Relaxed structures: Zr3GaN

A uniaxial stress strained Zr3GaN along [001]. Positive strain is tensile. Indices refer to the conventional cell of the ordered crystal (Cmcm). The atoms and the rest of the lattice relaxed, so that the only stress is the imposed one.

Zr3GaN (Cmcm), -2% uniaxial strain along [001], relaxed in r2SCAN (VASP):
{"group": "Cmcm", "cell": {"a": 3.415, "b": 11.485, "c": 8.673}, "sites": [["Ga", "4c", 0, 0.254, 0.25], ["N", "4a", 0, 0, 0], ["Zr", "4c", 0, 0.0533, 0.75], ["Zr", "8f", 0, 0.3733, 0.5492]]}

Zr3GaN (Cmcm), -2% uniaxial strain along [001], relaxed in PBEsol (VASP):
{"group": "Cmcm", "cell": {"a": 3.377, "b": 11.404, "c": 8.615}, "sites": [["Ga", "4c", 0, 0.2544, 0.25], ["N", "4a", 0, 0, 0], ["Zr", "4c", 0, 0.0528, 0.75], ["Zr", "8f", 0, 0.3736, 0.5494]]}

Zr3GaN (Cmcm), -1% uniaxial strain along [001], relaxed in r2SCAN (VASP):
{"group": "Cmcm", "cell": {"a": 3.407, "b": 11.448, "c": 8.761}, "sites": [["Ga", "4c", 0, 0.2535, 0.25], ["N", "4a", 0, 0, 0], ["Zr", "4c", 0, 0.0521, 0.75], ["Zr", "8f", 0, 0.373, 0.5482]]}

Zr3GaN (Cmcm), -1% uniaxial strain along [001], relaxed in PBEsol (VASP):
{"group": "Cmcm", "cell": {"a": 3.371, "b": 11.363, "c": 8.703}, "sites": [["Ga", "4c", 0, 0.2538, 0.25], ["N", "4a", 0, 0, 0], ["Zr", "4c", 0, 0.0516, 0.75], ["Zr", "8f", 0, 0.3733, 0.5484]]}

Zr3GaN (Cmcm), +1% uniaxial strain along [001], relaxed in r2SCAN (VASP):
{"group": "Cmcm", "cell": {"a": 3.39, "b": 11.383, "c": 8.938}, "sites": [["Ga", "4c", 0, 0.2525, 0.25], ["N", "4a", 0, 0, 0], ["Zr", "4c", 0, 0.0501, 0.75], ["Zr", "8f", 0, 0.3727, 0.5465]]}

Zr3GaN (Cmcm), +1% uniaxial strain along [001], relaxed in PBEsol (VASP):
{"group": "Cmcm", "cell": {"a": 3.356, "b": 11.289, "c": 8.879}, "sites": [["Ga", "4c", 0, 0.2527, 0.25], ["N", "4a", 0, 0, 0], ["Zr", "4c", 0, 0.0492, 0.75], ["Zr", "8f", 0, 0.3728, 0.5465]]}

Zr3GaN (Cmcm), +2% uniaxial strain along [001], relaxed in r2SCAN (VASP):
{"group": "Cmcm", "cell": {"a": 3.382, "b": 11.354, "c": 9.027}, "sites": [["Ga", "4c", 0, 0.2519, 0.25], ["N", "4a", 0, 0, 0], ["Zr", "4c", 0, 0.0491, 0.75], ["Zr", "8f", 0, 0.3725, 0.5456]]}

Zr3GaN (Cmcm), +2% uniaxial strain along [001], relaxed in PBEsol (VASP):
{"group": "Cmcm", "cell": {"a": 3.349, "b": 11.257, "c": 8.967}, "sites": [["Ga", "4c", 0, 0.2521, 0.25], ["N", "4a", 0, 0, 0], ["Zr", "4c", 0, 0.0481, 0.75], ["Zr", "8f", 0, 0.3726, 0.5456]]}

Zr3GaN (Cmcm), +2% uniaxial strain along [001], other dimensions held, relaxed in r2SCAN (VASP):
{"group": "Cmcm", "cell": {"a": 3.399, "b": 11.415, "c": 9.027}, "sites": [["Ga", "4c", 0, 0.2522, 0.25], ["N", "4a", 0, 0, 0], ["Zr", "4c", 0, 0.0494, 0.75], ["Zr", "8f", 0, 0.373, 0.5458]]}

Zr3GaN (Cmcm), +2% uniaxial strain along [001], other dimensions held, relaxed in PBEsol (VASP):
{"group": "Cmcm", "cell": {"a": 3.364, "b": 11.324, "c": 8.967}, "sites": [["Ga", "4c", 0, 0.2524, 0.25], ["N", "4a", 0, 0, 0], ["Zr", "4c", 0, 0.0484, 0.75], ["Zr", "8f", 0, 0.3731, 0.5457]]}
